Relaxed point defects in BaNb2O6 (C2221)

Each is one defect in a periodic cell, named by the atoms that it adds and removes. Nearby atoms may have rearranged, and its site needn't be the most stable one. Unless it was free, the lattice is the bulk crystal's, which may come from another functional.

Ag in place of one Ba atom (AgBa11Nb24O72, charge -1), loosely relaxed in r2SCAN:
108
Lattice="0 0 10.3388 0 12.2799 0 -11.7308 6.1399 0" pbc="T T T"
O -2.434 6.131 0
O -9.251 12.288 0.013
O -7.832 4.665 0.33
O -0.004 4.678 0.342
O -3.914 10.805 0.332
Nb -6.035 4.429 0.747
Nb -9.915 10.605 0.733
Nb -2.105 4.387 0.787
Nb -5.987 10.508 0.806
Nb -2.093 10.596 0.754
Nb -9.95 16.69 0.833
O -1.702 2.445 1.121
O -10.016 8.623 1.127
O -5.611 8.583 1.135
O -2.218 8.62 1.111
O -9.528 14.746 1.123
O -6.122 14.755 1.126
O -3.913 4.151 1.218
O -7.81 10.301 1.21
O -0.019 10.251 1.192
Ag -0.002 2.023 2.584
O -9.44 5.149 2.579
O -6.177 5.186 2.585
O -1.66 5.181 2.576
Ba -3.913 7.029 2.588
Ba -7.886 7.664 2.584
Ba -0.003 7.692 2.584
O -10.074 11.32 2.586
O -5.556 11.326 2.578
O -2.295 11.289 2.585
Ba -7.821 13.165 2.579
Ba -3.847 13.805 2.582
O -7.82 10.294 3.942
O -1.721 2.486 4.037
O -3.924 4.166 3.95
O -10.03 8.586 4.042
O -5.612 8.615 4.037
O -2.205 8.607 4.041
O -6.121 14.724 4.027
O -11.714 16.393 3.967
O -9.514 14.76 4.052
Nb -1.782 10.549 4.332
Nb -5.747 4.366 4.36
Nb -1.819 4.465 4.432
Nb -9.629 10.524 4.379
Nb -5.7 10.568 4.419
Nb -9.641 16.733 4.412
O -7.819 4.668 4.827
O -11.729 10.819 4.815
O -3.901 10.808 4.828
O -2.484 6.15 5.149
O -5.415 6.121 5.179
O -9.299 12.272 5.164
O -6.373 12.268 5.168
O -10.254 6.086 5.286
O -1.52 12.22 5.279
O -7.814 7.589 5.481
O -11.718 13.709 5.508
O -3.9 13.725 5.476
Nb -1.805 1.753 5.943
Nb -9.621 7.83 5.92
Nb -1.788 7.856 5.919
Nb -5.699 13.961 5.915
Nb -5.74 7.88 5.967
Nb -9.636 14.037 5.975
O -5.612 3.635 6.294
O -2.212 3.688 6.303
O -9.521 9.799 6.302
O -6.124 9.813 6.301
O -1.696 9.77 6.308
O -10.036 15.933 6.321
O -11.727 8.113 6.376
O -3.925 8.101 6.383
O -7.815 14.24 6.389
Ba -3.915 5.25 7.747
O -6.19 7.082 7.749
O -1.664 7.064 7.749
O -2.293 13.301 7.735
Ba -7.834 4.566 7.755
Ba -0.001 4.57 7.753
O -9.44 7.158 7.766
Ba -3.897 10.706 7.751
Ba -7.819 11.388 7.759
Ba -0.001 11.405 7.754
O -10.068 13.204 7.752
O -5.543 13.219 7.753
O -0.006 1.971 9.122
O -3.918 8.096 9.11
O -7.807 14.238 9.115
O -5.608 3.67 9.201
O -2.214 3.659 9.201
O -9.521 9.824 9.2
O -6.121 9.775 9.208
O -1.697 9.791 9.18
O -10.037 15.908 9.193
Nb -2.098 7.899 9.528
Nb -5.993 14.022 9.537
Nb -2.111 1.693 9.586
Nb -6.035 7.823 9.59
Nb -9.929 7.891 9.563
Nb -9.944 13.996 9.583
O -7.833 7.584 10.022
O -0.014 7.567 9.99
O -3.919 13.726 10.016
O -10.212 6.079 10.223
O -1.479 12.224 10.214
O -5.361 6.125 10.331
O -6.319 12.261 10.326

Ag in place of one Ba atom (AgBa11Nb24O72, charge +1), loosely relaxed in r2SCAN:
108
Lattice="0 0 10.3388 0 12.2799 0 -11.7308 6.1399 0" pbc="T T T"
O -9.238 12.315 0.021
O -2.439 6.179 0.067
O -7.82 4.655 0.337
O -11.72 10.884 0.312
O -3.925 10.803 0.352
Nb -6.027 4.423 0.747
Nb -9.906 10.675 0.716
Nb -2.099 4.462 0.767
Nb -6.014 10.501 0.813
Nb -2.115 10.601 0.786
Nb -9.95 16.677 0.847
O -5.634 8.578 1.138
O -2.211 8.639 1.115
O -9.529 14.744 1.114
O -6.098 14.745 1.124
O -1.513 2.46 1.219
O -3.871 4.112 1.21
O -10.214 8.611 1.222
O -7.849 10.269 1.209
O -0.013 10.254 1.195
Ag -0.002 2.326 2.588
O -9.427 5.168 2.571
O -6.139 5.171 2.588
O -1.625 5.164 2.586
Ba -3.933 7.064 2.585
Ba -7.895 7.667 2.584
O -10.107 11.304 2.583
O -5.592 11.313 2.582
O -2.302 11.308 2.597
Ba -7.798 13.201 2.588
Ba -11.729 13.835 2.586
Ba -3.829 13.807 2.588
O -1.518 2.473 3.952
O -3.883 4.133 3.959
O -10.217 8.603 3.951
O -5.632 8.607 4.047
O -7.86 10.256 3.957
O -6.095 14.72 4.033
O -11.715 16.397 3.97
O -2.2 8.608 4.056
O -9.517 14.78 4.057
Nb -1.779 10.54 4.323
Nb -5.717 4.363 4.36
Nb -9.632 10.604 4.406
Nb -5.703 10.564 4.424
Nb -9.616 16.741 4.384
Nb -1.824 4.534 4.456
O -7.805 4.668 4.815
O -3.909 10.799 4.827
O -0.01 4.749 4.856
O -2.492 6.179 5.145
O -9.292 12.322 5.105
O -10.281 6.096 5.249
O -5.415 6.108 5.196
O -6.371 12.264 5.18
O -1.512 12.221 5.283
O -7.873 7.606 5.448
O -3.859 13.734 5.444
O -11.716 13.735 5.545
Nb -9.667 7.801 5.914
Nb -1.781 7.885 5.948
Nb -5.671 13.957 5.913
Nb -1.802 1.71 5.959
Nb -5.75 7.884 5.969
Nb -9.627 14.087 5.998
O -2.231 3.648 6.241
O -5.595 3.622 6.296
O -9.549 9.783 6.252
O -6.143 9.807 6.304
O -1.704 9.786 6.319
O -10.011 15.961 6.327
O -0.007 1.972 6.406
O -3.943 8.1 6.393
O -7.801 14.236 6.381
O -10.045 13.195 7.745
Ba -7.799 4.569 7.757
Ba -3.926 5.239 7.75
O -6.227 7.09 7.755
O -1.685 7.055 7.763
O -9.466 7.156 7.751
Ba -11.73 10.695 7.757
Ba -3.927 10.707 7.756
Ba -7.805 11.378 7.763
Ba -0.001 11.383 7.757
O -5.502 13.228 7.754
O -2.266 13.297 7.759
O -11.723 8.109 9.102
O -3.929 8.093 9.126
O -7.787 14.237 9.114
O -5.586 3.663 9.205
O -6.135 9.761 9.213
O -1.719 9.817 9.182
O -10.025 15.923 9.189
O -2.182 3.641 9.257
O -9.5 9.785 9.27
Nb -2.103 7.946 9.513
Nb -5.98 14.023 9.541
Nb -2.063 1.661 9.599
Nb -9.929 7.849 9.554
Nb -6.059 7.817 9.599
Nb -9.949 14.024 9.563
O -0.014 7.591 9.96
O -7.872 7.592 10.062
O -3.857 13.742 10.061
O -10.217 6.079 10.226
O -5.36 6.12 10.326
O -6.314 12.245 10.313
O -1.447 12.232 10.256

Ag in place of one Ba atom (AgBa11Nb24O72, atomic moments summing to 0.9 μB), loosely relaxed in r2SCAN:
108
Lattice="0 0 10.3388 0 12.2799 0 -11.7308 6.1399 0" pbc="T T T"
O -9.243 12.301 0.022
O -2.434 6.167 0.058
O -7.827 4.663 0.333
O -3.917 10.807 0.343
O -11.727 10.853 0.322
Nb -6.033 4.43 0.748
Nb -9.911 10.638 0.723
Nb -2.108 4.428 0.773
Nb -6 10.507 0.813
Nb -2.105 10.603 0.776
Nb -9.95 16.686 0.837
O -5.62 8.582 1.138
O -2.211 8.637 1.116
O -9.529 14.748 1.118
O -6.113 14.751 1.125
O -1.607 2.453 1.166
O -3.895 4.131 1.215
O -10.114 8.615 1.17
O -7.827 10.285 1.21
O -0.014 10.259 1.195
Ag 0 2.264 2.586
O -9.433 5.165 2.573
O -6.158 5.181 2.588
O -1.637 5.161 2.586
Ba -3.919 7.048 2.586
Ba -7.891 7.678 2.584
Ba 0.001 7.697 2.588
O -10.093 11.302 2.585
O -5.572 11.322 2.582
O -2.298 11.306 2.596
Ba -7.811 13.187 2.589
Ba -3.838 13.819 2.589
O -1.617 2.477 4.002
O -3.903 4.149 3.959
O -10.123 8.596 4.005
O -5.617 8.614 4.045
O -7.835 10.274 3.952
O -6.11 14.725 4.033
O -11.715 16.401 3.97
O -2.201 8.612 4.052
O -9.518 14.778 4.055
Nb -1.78 10.548 4.334
Nb -5.73 4.367 4.36
Nb -9.621 10.569 4.4
Nb -5.697 10.571 4.425
Nb -9.625 16.741 4.394
Nb -1.819 4.499 4.451
O -7.813 4.672 4.823
O -0.003 4.717 4.845
O -3.903 10.808 4.833
O -2.487 6.166 5.144
O -9.297 12.309 5.113
O -5.415 6.114 5.193
O -6.372 12.268 5.175
O -10.265 6.093 5.272
O -1.516 12.218 5.297
O -7.841 7.603 5.461
O -11.717 13.722 5.531
O -3.878 13.733 5.458
Nb -9.641 7.82 5.911
Nb -1.784 7.871 5.938
Nb -5.682 13.961 5.916
Nb -1.802 1.736 5.95
Nb -5.743 7.884 5.969
Nb -9.632 14.068 5.993
O -5.605 3.629 6.298
O -2.227 3.671 6.278
O -9.523 9.8 6.28
O -6.131 9.812 6.305
O -1.699 9.776 6.319
O -10.023 15.948 6.325
O -0.001 1.979 6.392
O -3.933 8.1 6.392
O -7.808 14.237 6.386
Ba -3.925 5.248 7.745
O -10.053 13.194 7.748
Ba -7.82 4.569 7.756
Ba 0.001 4.561 7.756
O -6.212 7.087 7.754
O -1.677 7.054 7.76
O -9.455 7.168 7.756
Ba -3.909 10.709 7.756
Ba -7.805 11.387 7.769
Ba 0 11.398 7.756
O -5.518 13.226 7.754
O -2.276 13.31 7.753
O -11.729 8.116 9.115
O -3.921 8.094 9.12
O -7.796 14.236 9.115
O -5.598 3.668 9.204
O -2.207 3.658 9.23
O -9.502 9.807 9.232
O -6.125 9.768 9.212
O -1.707 9.806 9.183
O -10.031 15.913 9.19
Nb -2.098 7.927 9.519
Nb -5.987 14.024 9.541
Nb -2.088 1.681 9.6
Nb -6.047 7.822 9.595
Nb -9.928 7.875 9.561
Nb -9.946 14.009 9.574
O -7.852 7.591 10.047
O -0.013 7.578 9.974
O -3.889 13.739 10.046
O -10.212 6.077 10.213
O -1.465 12.23 10.233
O -5.36 6.124 10.33
O -6.314 12.251 10.316

W in place of one Nb atom (Ba12Nb23O72W, charge -1), loosely relaxed in r2SCAN:
108
Lattice="0 0 10.3388 0 12.2799 0 -11.7308 6.1399 0" pbc="T T T"
O -0.013 4.611 0.303
O -7.825 4.685 0.337
O -3.916 10.815 0.329
Nb -9.922 10.396 0.602
Nb -9.932 16.714 0.728
Nb -6.022 4.441 0.755
Nb -2.067 4.385 0.799
Nb -6.008 10.52 0.802
Nb -2.105 10.585 0.755
O -1.717 2.441 1.148
O -5.622 8.588 1.132
O -2.217 8.628 1.127
O -9.53 14.748 1.132
O -6.13 14.767 1.133
O -3.901 4.167 1.199
O -7.82 10.275 1.186
O -0.015 10.321 1.202
O -9.967 8.453 1.29
O -9.481 5.175 2.59
O -6.168 5.196 2.588
O -1.656 5.198 2.571
Ba -3.913 7.025 2.58
O -10.088 11.327 2.559
O -5.566 11.336 2.569
O -2.274 11.342 2.584
Ba -7.877 13.151 2.553
Ba -11.711 13.855 2.586
Ba -3.924 13.856 2.611
Ba -0.001 0.867 2.663
Ba -7.812 7.656 2.664
O -3.924 4.177 3.944
O -7.808 10.319 3.941
O -5.594 8.633 4.047
O -2.223 8.62 4.033
O -0.022 10.354 3.965
O -6.131 14.746 4.041
O -9.534 14.794 4.038
O -1.71 2.505 4.055
O -10.042 8.615 4.057
Nb -9.671 10.525 4.255
Nb -5.744 4.392 4.377
Nb -1.809 4.459 4.42
Nb -1.844 10.543 4.378
Nb -5.733 10.587 4.41
Nb -9.623 16.748 4.421
O -7.802 4.709 4.834
O -0.009 4.707 4.824
O -3.915 10.848 4.82
O -9.331 12.292 5.145
O -10.248 6.168 5.214
O -5.396 6.153 5.166
O -2.478 6.164 5.15
O -6.369 12.288 5.179
O -1.512 12.309 5.173
O -7.796 7.617 5.531
O -0.01 7.608 5.503
O -3.91 13.755 5.524
Nb -1.811 7.855 5.919
Nb -5.723 13.991 5.927
Nb -1.829 1.78 5.991
Nb -9.6 7.894 6.026
Nb -5.743 7.902 5.979
Nb -9.65 14.029 5.972
O -5.613 3.669 6.306
O -2.223 3.711 6.308
O -9.532 9.829 6.282
O -6.112 9.83 6.303
O -1.706 9.81 6.302
O -10.036 15.963 6.308
O -0.02 1.999 6.414
O -3.919 8.123 6.404
O -7.819 14.259 6.39
Ba -11.701 10.749 7.723
Ba -7.815 11.426 7.685
O -10.094 13.247 7.738
Ba -7.846 4.573 7.76
Ba -3.914 5.268 7.778
O -6.174 7.083 7.76
O -1.662 7.092 7.752
O -9.498 7.218 7.826
Ba -3.91 10.715 7.755
O -5.552 13.245 7.767
O -2.249 13.246 7.772
Ba -11.688 17.578 7.776
O -3.923 8.099 9.138
O -9.398 9.849 9.053
O -7.826 14.259 9.121
O -2.201 3.626 9.2
O -5.609 3.677 9.207
O -11.658 8.132 9.231
O -6.114 9.789 9.201
O -1.704 9.814 9.195
O -10.038 15.932 9.202
Nb -2.093 7.9 9.536
Nb -6.026 14.035 9.541
Nb -2.149 1.692 9.621
Nb -6.059 7.847 9.591
W -9.928 8.042 9.7
Nb -9.935 13.924 9.651
O -0.035 7.569 10.01
O -7.896 7.658 9.982
O -3.933 13.716 10.034
O -5.389 6.146 10.335
O -2.422 6.123 10.322
O -10.196 6.169 10.326
O -9.286 12.27 10.32
O -6.334 12.276 10.338
O -1.441 12.269 10.309

W in place of one Nb atom (Ba12Nb23O72W, atomic moments summing to 0.9 μB), loosely relaxed in r2SCAN:
108
Lattice="0 0 10.3388 0 12.2799 0 -11.7308 6.1399 0" pbc="T T T"
O -5.384 6.193 0.026
O -9.368 12.279 0.046
O -6.368 12.271 0.031
O -1.471 12.327 0.006
O -10.238 6.179 0.083
O -7.785 4.703 0.336
O -3.876 10.841 0.335
O -11.636 10.816 0.394
Nb -5.685 4.414 0.769
Nb -1.748 4.419 0.781
W -9.641 10.562 0.753
Nb -5.676 10.566 0.776
Nb -1.786 10.559 0.757
Nb -9.575 16.719 0.786
O -1.697 2.487 1.129
O -5.631 8.637 1.146
O -2.223 8.621 1.127
O -10.041 8.714 1.134
O -9.507 14.767 1.124
O -6.133 14.762 1.138
O -3.875 4.183 1.2
O -7.856 10.33 1.155
O -11.706 16.462 1.21
O -10.039 11.239 2.534
O -9.458 5.176 2.613
O -6.166 5.17 2.586
O -1.658 5.203 2.603
Ba -11.722 7.025 2.557
Ba -3.911 7.018 2.576
Ba -7.819 7.73 2.565
O -5.577 11.32 2.606
O -2.25 11.32 2.581
Ba -7.819 13.134 2.583
Ba -11.725 13.852 2.574
Ba -3.899 13.858 2.576
O -1.675 2.461 4.036
O -3.92 4.15 3.956
O -10.011 8.574 4.04
O -5.588 8.589 4.045
O -2.193 8.604 4.04
O -7.832 10.273 3.954
O -0.008 10.283 3.953
O -9.496 14.736 4.041
O -6.106 14.733 4.048
Nb -6.048 4.404 4.396
Nb -2.107 4.411 4.395
Nb -9.948 10.538 4.393
Nb -6.027 10.535 4.402
Nb -2.148 10.553 4.39
Nb -9.939 16.663 4.403
O -7.848 4.655 4.845
O -0.027 4.673 4.819
O -3.943 10.803 4.839
O -9.288 12.236 5.149
O -10.263 6.129 5.22
O -5.375 6.081 5.195
O -2.443 6.151 5.201
O -1.461 12.23 5.178
O -6.354 12.279 5.205
O -7.78 7.556 5.502
O -11.686 13.705 5.496
O -3.864 13.7 5.497
Nb -1.765 1.739 5.927
Nb -9.564 7.843 5.919
Nb -5.676 7.868 5.942
Nb -1.735 7.855 5.942
Nb -9.588 13.999 5.947
Nb -5.642 13.985 5.946
O -5.604 3.634 6.313
O -2.219 3.652 6.307
O -9.522 9.783 6.3
O -6.141 9.781 6.313
O -1.697 9.787 6.305
O -10.046 15.918 6.311
O -11.704 8.099 6.39
O -3.886 8.102 6.394
O -7.798 14.232 6.392
Ba -7.812 4.575 7.736
Ba -3.897 5.256 7.74
Ba -11.724 10.718 7.744
Ba -3.907 10.715 7.745
Ba -7.808 11.389 7.748
Ba -0.004 11.407 7.717
O -2.252 13.235 7.743
O -9.465 7.095 7.779
O -6.169 7.087 7.755
O -1.638 7.103 7.767
O -10.068 13.226 7.759
O -5.561 13.23 7.776
O -0.008 1.985 9.123
O -3.928 8.119 9.125
O -7.85 14.246 9.132
O -5.609 3.677 9.208
O -2.184 3.671 9.201
O -9.505 9.843 9.238
O -6.105 9.812 9.205
O -1.679 9.819 9.202
O -10.037 15.968 9.213
Nb -2.152 1.737 9.546
Nb -9.931 7.889 9.539
Nb -6.063 7.874 9.557
Nb -2.13 7.884 9.565
Nb -9.977 14.037 9.562
Nb -6.04 14.019 9.575
O -7.857 7.63 10.009
O -0.026 7.617 10.007
O -3.946 13.754 9.998
O -2.403 6.119 10.337

K in place of one Ba atom (Ba11KNb24O72, charge +1), loosely relaxed in r2SCAN:
108
Lattice="0 0 10.3388 0 12.2799 0 -11.7308 6.1399 0" pbc="T T T"
O -10.31 6.073 0.005
O -2.421 6.128 0.032
O -9.282 12.304 0.016
O -1.445 12.263 0.022
O -7.75 4.71 0.281
O -11.682 10.81 0.295
O -3.902 10.833 0.384
Nb -9.694 10.537 0.745
Nb -5.658 4.403 0.756
Nb -1.767 4.408 0.765
Nb -5.865 10.531 0.817
Nb -2.065 10.581 0.813
Nb -9.498 16.717 0.763
O -1.699 2.466 1.125
O -10.025 8.595 1.121
O -5.611 8.61 1.136
O -2.214 8.652 1.144
O -9.523 14.806 1.122
O -6.143 14.763 1.121
O -3.869 4.153 1.211
O -7.805 10.303 1.218
O -0.028 10.449 1.846
Ba -0.002 0.891 2.585
O -1.641 5.083 2.595
O -6.154 5.17 2.561
O -9.335 5.257 2.554
Ba -3.836 7.044 2.583
K -0.001 7.593 2.586
Ba -7.795 7.708 2.592
O -10.09 11.224 2.572
O -5.579 11.311 2.603
O -2.4 11.399 2.611
Ba -7.897 13.182 2.589
Ba -3.935 13.846 2.576
O -11.714 16.59 3.322
O -3.925 4.167 3.949
O -1.707 2.458 4.046
O -10.033 8.61 4.04
O -5.588 8.627 4.046
O -2.212 8.671 4.044
O -7.864 10.296 3.958
O -9.518 14.796 4.021
O -6.122 14.753 4.03
Nb -5.861 4.393 4.349
Nb -2.032 4.4 4.429
Nb -9.96 10.549 4.404
Nb -6.074 10.547 4.41
Nb -2.234 10.579 4.401
Nb -9.661 16.721 4.353
O -7.829 4.696 4.785
O -0.048 4.675 4.871
O -3.983 10.855 4.885
O -10.289 6.129 5.136
O -2.451 6.172 5.142
O -9.31 12.272 5.134
O -5.387 6.111 5.177
O -1.422 12.215 5.165
O -6.394 12.31 5.185
O -7.798 7.565 5.491
O -11.695 13.735 5.539
O -3.889 13.714 5.494
Nb -1.783 1.702 5.944
Nb -9.587 7.828 5.92
Nb -5.687 7.888 5.945
Nb -1.745 7.867 5.919
Nb -9.628 14.032 5.938
Nb -5.674 13.99 5.944
O -10.089 15.977 6.221
O -2.231 3.649 6.303
O -5.615 3.66 6.286
O -9.525 9.777 6.295
O -6.162 9.807 6.308
O -1.681 9.818 6.273
O -11.724 8.104 6.379
O -3.9 8.136 6.382
O -7.827 14.295 6.368
Ba -7.813 4.572 7.729
O -6.163 7.097 7.744
O -2.257 13.217 7.748
O -10.055 13.263 7.748
Ba -0.003 4.557 7.754
Ba -3.894 5.265 7.753
O -9.476 7.074 7.755
O -1.677 7.122 7.755
Ba -3.918 10.714 7.778
Ba -7.835 11.405 7.755
Ba -0.001 11.381 7.754
O -5.57 13.237 7.76
O -0.008 1.96 9.123
O -3.906 8.148 9.136
O -7.833 14.272 9.122
O -2.208 3.636 9.21
O -5.57 3.663 9.196
O -9.501 9.783 9.203
O -6.116 9.796 9.219
O -10.053 15.955 9.232
O -1.643 9.833 9.282
Nb -2.147 1.691 9.584
Nb -9.949 7.841 9.56
Nb -6.058 7.847 9.563
Nb -2.104 7.891 9.571
Nb -9.986 14.005 9.59
Nb -6.047 14.026 9.561
O -7.843 7.567 10.01
O -0.036 7.586 9.962
O -3.935 13.701 10.012
O -5.338 6.163 10.314
O -6.345 12.246 10.325

K in place of one Ba atom (Ba11KNb24O72, charge +3), loosely relaxed in r2SCAN:
108
Lattice="0 0 10.3388 0 12.2799 0 -11.7308 6.1399 0" pbc="T T T"
O -9.295 12.313 0.034
O -6.366 12.264 -0.001
O -10.309 6.084 0.077
O -2.419 6.157 0.057
O -1.442 12.262 0.074
O -7.712 4.715 0.267
O -11.708 10.834 0.276
O -3.981 10.85 0.301
Nb -9.803 10.551 0.748
Nb -9.45 16.736 0.742
Nb -5.656 4.407 0.77
Nb -1.831 4.409 0.752
Nb -5.997 10.523 0.82
Nb -2.222 10.608 0.761
O -1.702 2.469 1.123
O -10.035 8.612 1.124
O -5.624 8.608 1.132
O -2.17 8.682 1.145
O -9.57 14.821 1.141
O -6.127 14.767 1.122
O -3.85 4.161 1.222
O -7.852 10.305 1.229
O -0.01 10.378 1.904
Ba -0.002 0.993 2.585
O -6.15 5.149 2.57
O -1.609 5.071 2.588
O -9.327 5.211 2.57
Ba -3.833 7.067 2.577
K -0.002 7.397 2.585
Ba -7.793 7.688 2.59
O -10.118 11.216 2.578
O -5.58 11.289 2.596
O -2.412 11.351 2.595
Ba -7.898 13.205 2.594
Ba -3.933 13.828 2.578
O -0.005 10.378 3.261
O -3.878 4.163 3.935
O -7.881 10.302 3.944
O -1.698 2.471 4.044
O -10.03 8.611 4.041
O -5.602 8.63 4.046
O -2.162 8.683 4.025
O -6.106 14.749 4.036
O -9.564 14.822 4.019
Nb -5.731 4.386 4.351
Nb -1.927 4.413 4.423
Nb -9.899 10.546 4.417
Nb -6.074 10.547 4.399
Nb -2.283 10.597 4.424
Nb -9.512 16.746 4.405
O -7.752 4.708 4.861
O -0.022 4.694 4.89
O -4.019 10.859 4.904
O -10.291 6.125 5.087
O -2.438 6.178 5.123
O -1.425 12.224 5.091
O -9.311 12.297 5.114
O -5.365 6.126 5.166
O -6.399 12.304 5.177
O -7.805 7.559 5.501
O -3.882 13.693 5.503
O -11.698 13.742 5.59
Nb -9.6 7.817 5.92
Nb -1.768 7.872 5.91
Nb -5.676 13.984 5.934
Nb -1.799 1.708 5.956
Nb -5.708 7.892 5.955
Nb -9.646 14.045 5.957
O -10.042 15.992 6.244
O -2.212 3.64 6.298
O -5.574 3.651 6.286
O -9.521 9.77 6.296
O -6.181 9.803 6.3
O -1.705 9.832 6.261
O -11.724 8.079 6.367
O -3.899 8.147 6.367
O -7.821 14.295 6.351
Ba -7.773 4.589 7.736
Ba 0.001 4.564 7.749
Ba -3.891 5.259 7.746
O -6.149 7.092 7.746
O -2.239 13.195 7.748
O -9.489 7.055 7.756
O -1.7 7.126 7.753
Ba -3.959 10.731 7.768
Ba -7.842 11.397 7.761
Ba -0.002 11.361 7.752
O -5.588 13.233 7.76
O -10.03 13.266 7.751
O -0.006 1.937 9.134
O -3.912 8.145 9.15
O -7.835 14.285 9.137
O -2.207 3.632 9.208
O -5.553 3.663 9.207
O -9.518 9.776 9.208
O -6.157 9.787 9.219
O -10.028 15.973 9.245
O -1.693 9.849 9.259
Nb -9.933 7.847 9.549
Nb -2.088 7.905 9.548
Nb -2.13 1.682 9.584
Nb -6.058 7.844 9.572
Nb -9.962 14.012 9.599
Nb -6.027 14.028 9.553
O -0.034 7.6 9.911
O -7.851 7.548 10.005
O -3.927 13.701 9.996
O -5.331 6.162 10.328

K in place of one Ba atom (Ba11KNb24O72, atomic moments summing to 0.9 μB), loosely relaxed in r2SCAN:
108
Lattice="0 0 10.3388 0 12.2799 0 -11.7308 6.1399 0" pbc="T T T"
O -2.441 6.117 0.013
O -7.771 4.688 0.312
O -11.684 10.832 0.328
O -3.878 10.825 0.338
Nb -5.673 4.407 0.758
Nb -1.743 4.402 0.78
Nb -9.608 10.535 0.755
Nb -5.698 10.55 0.784
Nb -1.863 10.583 0.787
Nb -9.546 16.702 0.772
O -1.719 2.485 1.108
O -10.025 8.618 1.121
O -5.624 8.624 1.136
O -2.227 8.63 1.144
O -9.531 14.767 1.128
O -6.135 14.757 1.124
O -3.885 4.174 1.219
O -7.797 10.323 1.214
O -11.724 16.481 1.41
K -0.001 0.886 2.581
O -9.386 5.172 2.589
O -6.177 5.176 2.57
O -1.65 5.18 2.596
Ba -3.911 7.017 2.584
Ba -7.864 7.706 2.586
Ba -0.002 7.66 2.58
O -10.083 11.322 2.569
O -5.557 11.315 2.595
O -2.347 11.313 2.576
Ba -7.82 13.156 2.574
Ba -3.87 13.845 2.574
O -0.007 10.332 3.754
O -7.849 10.312 3.948
O -1.709 2.475 4.041
O -3.935 4.18 3.951
O -5.598 8.616 4.04
O -2.204 8.626 4.037
O -9.505 14.765 4.02
O -6.109 14.761 4.027
O -10.012 8.624 4.054
Nb -6.032 4.408 4.377
Nb -2.122 4.393 4.404
Nb -9.989 10.539 4.379
Nb -6.06 10.546 4.404
Nb -2.188 10.564 4.391
Nb -9.864 16.725 4.378
O -7.854 4.679 4.829
O -0.048 4.687 4.836
O -3.962 10.828 4.854
O -10.242 6.135 5.216
O -5.381 6.11 5.171
O -2.454 6.168 5.186
O -9.294 12.249 5.16
O -1.469 12.206 5.21
O -6.368 12.318 5.168
O -7.782 7.585 5.495
O -11.695 13.718 5.47
O -3.876 13.719 5.482
Nb -1.757 1.726 5.909
Nb -1.741 7.85 5.941
Nb -9.563 7.873 5.949
Nb -5.681 7.877 5.935
Nb -9.599 14.009 5.912
Nb -5.65 13.996 5.941
O -10.1 15.948 6.248
O -5.616 3.659 6.293
O -2.223 3.663 6.302
O -9.528 9.81 6.305
O -6.144 9.812 6.301
O -1.679 9.795 6.28
O -11.705 8.108 6.376
O -3.892 8.131 6.387
O -7.816 14.284 6.374
Ba -7.838 4.568 7.745
Ba -0.002 4.563 7.748
Ba -3.903 5.258 7.738
O -6.169 7.102 7.746
O -10.093 13.259 7.735
O -2.273 13.273 7.731
O -9.461 7.129 7.77
O -1.642 7.117 7.768
Ba -3.895 10.712 7.759
Ba -7.829 11.399 7.757
Ba -0.004 11.414 7.751
O -5.565 13.242 7.758
O -0.028 1.971 9.122
O -3.919 8.144 9.127
O -7.841 14.273 9.115
O -5.588 3.674 9.202
O -2.206 3.673 9.199
O -9.51 9.805 9.2
O -6.118 9.802 9.21
O -10.056 15.937 9.222
O -1.637 9.808 9.252
Nb -2.17 1.732 9.554
Nb -9.977 7.864 9.594
Nb -6.083 7.858 9.561
Nb -2.135 7.871 9.586
Nb -9.994 13.992 9.558
Nb -6.054 14.018 9.567
O -7.858 7.582 10.018
O -0.038 7.58 10.032
O -3.951 13.726 10.007
O -10.264 6.069 10.295
O -5.368 6.18 10.336
O -9.279 12.311 10.316
O -6.353 12.253 10.334
O -1.491 12.275 10.28
